Relaxed structures: Pnma GaO2H(100) on P4/nmm BaHCl(001)

3 cells of GaO2H(100) on 2 of BaHCl(001), with [001] along [100]; the film is strained by −1.9% and −2.5% in the plane and +2.0% along its normal. The learned potential PET-MAD placed the film on the substrate, for up to three pairs of terminations. DFT then relaxed up to 6 Å on each side of the interface, with the rest of the substrate held and the rest of the film rigid, and the same atoms of each slab alone.

The interface (12 Ba, 12 Cl, 24 Ga, 36 H and 48 O atoms), relaxed in r2SCAN+rVV10:
132
Lattice="4.369 0 0 0 8.7381 0 0 0 53.76" pbc="T T F"
Cl 2.185 0.002 6.835
Cl 2.185 4.371 6.835
Ba 0.003 2.184 7.873
Ba 0.003 6.553 7.873
H 2.18 2.182 9.367
H 4.368 4.366 9.367
H 2.18 6.551 9.367
H 4.368 8.735 9.367
Ba 2.181 0.002 10.855
Ba 2.181 4.371 10.855
Cl 0 2.185 11.847
Cl 0 6.554 11.847
Cl 2.185 0 14.05
Cl 2.185 4.369 14.05
Ba 0 2.185 15.045
Ba 0 6.554 15.045
H 0 0 16.542
H 2.185 2.185 16.542
H 0 4.369 16.542
H 2.185 6.554 16.542
Ba 2.185 0 18.039
Ba 2.185 4.369 18.039
Cl 0 2.185 19.035
Cl 0 6.554 19.035
Cl 2.185 0 21.237
Cl 2.185 4.369 21.237
Ba 4.364 2.162 22.235
Ba 4.364 6.575 22.238
H 4.361 4.366 23.645
H 2.175 2.123 23.73
H 2.176 6.614 23.727
H 4.362 0.002 23.841
Ba 2.177 4.369 25.117
Ba 2.177 8.737 25.345
Cl 4.354 2.346 26.235
Cl 4.358 6.396 26.214
O 2.259 4.352 27.951
O 2.248 1.367 28.053
O 2.247 7.33 28.056
H 1.317 4.351 28.265
H 1.302 7.302 28.35
H 1.305 1.396 28.352
Ga 3.188 2.878 28.889
Ga 3.185 5.821 28.898
Ga 3.156 8.718 29.078
O 4.363 4.35 29.339
O 4.354 1.428 29.424
O 4.353 7.269 29.427
O 2.147 2.896 30.522
O 2.146 5.803 30.527
O 2.124 8.717 30.635
Ga 1.006 4.348 31.002
Ga 0.999 1.452 31.061
Ga 0.997 7.246 31.063
H 3.347 2.901 31.519
H 3.345 5.796 31.524
H 3.328 8.72 31.623
O 4.283 2.905 31.901
O 4.282 5.791 31.903
O 4.278 8.718 31.946
O 1.7 1.434 33.013
O 1.7 4.347 33.013
O 1.7 7.259 33.013
H 2.634 1.455 33.396
H 2.634 4.367 33.396
H 2.634 7.28 33.396
Ga 0.6 2.888 33.878
Ga 0.6 5.801 33.878
Ga 0.6 8.714 33.878
O 3.84 1.428 34.399
O 3.84 4.341 34.399
O 3.84 7.254 34.399
O 1.659 2.882 35.507
O 1.659 5.795 35.507
O 1.659 8.708 35.507
Ga 2.786 1.429 36.029
Ga 2.786 4.342 36.029
Ga 2.786 7.255 36.029
H 0.454 2.91 36.507
H 0.454 5.823 36.507
H 0.454 8.736 36.507
O 3.89 2.887 36.891
O 3.89 5.8 36.891
O 3.89 8.713 36.891
O 2.111 1.425 37.993
O 2.111 4.338 37.993
O 2.111 7.25 37.993
H 1.183 1.407 38.387
H 1.183 4.32 38.387
H 1.183 7.233 38.387
Ga 3.204 2.882 38.857
Ga 3.204 5.795 38.857
Ga 3.204 8.707 38.857
O 4.331 1.428 39.368
O 4.331 4.341 39.368
O 4.331 7.253 39.368
O 2.147 2.89 40.486
O 2.147 5.802 40.486
O 2.147 8.715 40.486
Ga 1.018 1.43 41.001
Ga 1.018 4.342 41.001
Ga 1.018 7.255 41.001
H 3.36 2.865 41.483
H 3.36 5.777 41.483
H 3.36 8.69 41.483
O 4.291 2.888 41.869
O 4.291 5.8 41.869
O 4.291 8.713 41.869
O 1.71 1.426 42.97
O 1.71 4.339 42.97
O 1.71 7.251 42.97
H 2.653 1.427 43.328
H 2.653 4.34 43.328
H 2.653 7.252 43.328
Ga 0.627 2.882 43.843
Ga 0.627 5.795 43.843
Ga 0.627 8.707 43.843
O 3.85 1.426 44.305
O 3.85 4.339 44.305
O 3.85 7.252 44.305
O 1.618 2.882 45.499
O 1.618 5.795 45.499
O 1.618 8.707 45.499
Ga 2.824 1.426 45.898
Ga 2.824 4.339 45.898
Ga 2.824 7.251 45.898
H 0.236 2.882 46.7
H 0.236 5.795 46.7
H 0.236 8.708 46.7
O 3.646 2.881 46.904
O 3.646 5.794 46.904
O 3.646 8.707 46.904

The strained slab of Pnma GaO2H(100) alone (24 Ga, 24 H and 48 O atoms), relaxed in r2SCAN+rVV10:
96
Lattice="4.369 0 0 0 8.7381 0 0 0 32" pbc="T T F"
O 2.319 1.435 6.54
O 2.319 4.348 6.54
O 2.319 7.261 6.54
H 1.359 1.435 6.732
H 1.359 4.348 6.732
H 1.359 7.261 6.732
Ga 3.14 2.892 7.541
Ga 3.14 5.804 7.541
Ga 3.14 8.717 7.541
O 4.345 1.435 7.952
O 4.344 4.348 7.952
O 4.345 7.261 7.952
O 2.116 2.891 9.133
O 2.116 5.804 9.133
O 2.116 8.716 9.133
Ga 0.972 1.435 9.599
Ga 0.972 4.348 9.599
Ga 0.972 7.26 9.599
H 3.313 2.892 10.125
H 3.313 5.805 10.125
H 3.313 8.717 10.125
O 4.258 2.891 10.477
O 4.258 5.803 10.477
O 4.258 8.716 10.477
O 1.677 1.432 11.572
O 1.677 4.345 11.572
O 1.677 7.258 11.572
H 2.61 1.453 11.955
H 2.61 4.366 11.955
H 2.61 7.278 11.955
Ga 0.577 2.886 12.438
Ga 0.577 5.799 12.438
Ga 0.577 8.712 12.438
O 3.817 1.427 12.958
O 3.817 4.339 12.958
O 3.817 7.252 12.958
O 1.636 2.88 14.066
O 1.636 5.793 14.066
O 1.636 8.706 14.066
Ga 2.762 1.427 14.588
Ga 2.762 4.34 14.588
Ga 2.762 7.253 14.588
H 0.43 2.908 15.066
H 0.43 5.821 15.066
H 0.43 8.734 15.066
O 3.866 2.885 15.45
O 3.866 5.798 15.45
O 3.866 8.711 15.45
O 2.087 1.423 16.552
O 2.087 4.336 16.552
O 2.087 7.248 16.552
H 1.16 1.405 16.946
H 1.16 4.318 16.946
H 1.16 7.231 16.946
Ga 3.181 2.88 17.416
Ga 3.181 5.793 17.416
Ga 3.181 8.705 17.416
O 4.308 1.426 17.927
O 4.308 4.339 17.927
O 4.308 7.252 17.927
O 2.123 2.888 19.045
O 2.123 5.801 19.045
O 2.123 8.713 19.045
Ga 0.995 1.428 19.56
Ga 0.995 4.34 19.56
Ga 0.995 7.253 19.56
H 3.336 2.863 20.042
H 3.336 5.776 20.042
H 3.336 8.688 20.042
O 4.268 2.886 20.429
O 4.268 5.799 20.429
O 4.268 8.711 20.429
O 1.686 1.424 21.529
O 1.686 4.337 21.529
O 1.686 7.249 21.529
H 2.629 1.425 21.888
H 2.629 4.338 21.888
H 2.629 7.251 21.888
Ga 0.603 2.88 22.402
Ga 0.603 5.793 22.402
Ga 0.603 8.706 22.402
O 3.826 1.424 22.865
O 3.826 4.337 22.865
O 3.826 7.25 22.865
O 1.594 2.88 24.058
O 1.594 5.793 24.058
O 1.594 8.706 24.058
Ga 2.8 1.424 24.457
Ga 2.8 4.337 24.457
Ga 2.8 7.25 24.457
H 0.213 2.881 25.259
H 0.213 5.793 25.259
H 0.213 8.706 25.259
O 3.622 2.879 25.463
O 3.622 5.792 25.463
O 3.622 8.705 25.463
